Relaxed crystal structures

Sc2HfTe2 (I4/mmm), relaxed in r2SCAN+rVV10:
{"group": "I4/mmm", "cell": {"a": 3.802, "c": 18.057}, "sites": [["Hf", "2a", 0, 0, 0], ["Sc", "4e", 0, 0, 0.4009], ["Te", "4e", 0, 0, 0.163]]}

Ta2MoTe2 (I4/mmm), relaxed in r2SCAN+rVV10:
{"group": "I4/mmm", "cell": {"a": 3.461, "c": 18.311}, "sites": [["Mo", "2a", 0, 0, 0], ["Ta", "4e", 0, 0, 0.4236], ["Te", "4e", 0, 0, 0.1612]]}

Ta2VTe2 (I4/mmm), relaxed in r2SCAN+rVV10:
{"group": "I4/mmm", "cell": {"a": 3.429, "c": 18.195}, "sites": [["V", "2a", 0, 0, 0], ["Ta", "4e", 0, 0, 0.4234], ["Te", "4e", 0, 0, 0.1604]]}

CoTe (P4/nmm), relaxed in LDA:
{"group": "P4/nmm", "origin": 2, "cell": {"a": 3.644, "c": 5.88}, "sites": [["Co", "2a", 0.75, 0.25, 0], ["Te", "2c", 0.25, 0.25, 0.2733]]}

TaSiTe (P4/nmm), relaxed in r2SCAN+rVV10:
{"group": "P4/nmm", "origin": 2, "cell": {"a": 3.517, "c": 10.178}, "sites": [["Si", "2a", 0.75, 0.25, 0], ["Ta", "2c", 0.25, 0.25, 0.1915], ["Te", "2c", 0.25, 0.25, 0.665]]}

Ta2NbTe2 (I4/mmm), relaxed in r2SCAN+rVV10:
{"group": "I4/mmm", "cell": {"a": 3.488, "c": 18.451}, "sites": [["Nb", "2a", 0, 0, 0], ["Ta", "4e", 0, 0, 0.42], ["Te", "4e", 0, 0, 0.1622]]}

Ta3Te2 (C2/m), relaxed in r2SCAN+rVV10:
{"group": "C2/m", "cell": {"a": 14.018, "b": 3.506, "c": 9.85, "beta": 95.59}, "sites": [["Ta", "4i", 0.7601, 0, 0.1131], ["Ta", "4i", 0.4232, 0, 0.0979], ["Ta", "4i", 0.0948, 0, 0.1305], ["Te", "4i", 0.664, 0, 0.344], ["Te", "4i", 0.9247, 0, 0.3152]]}
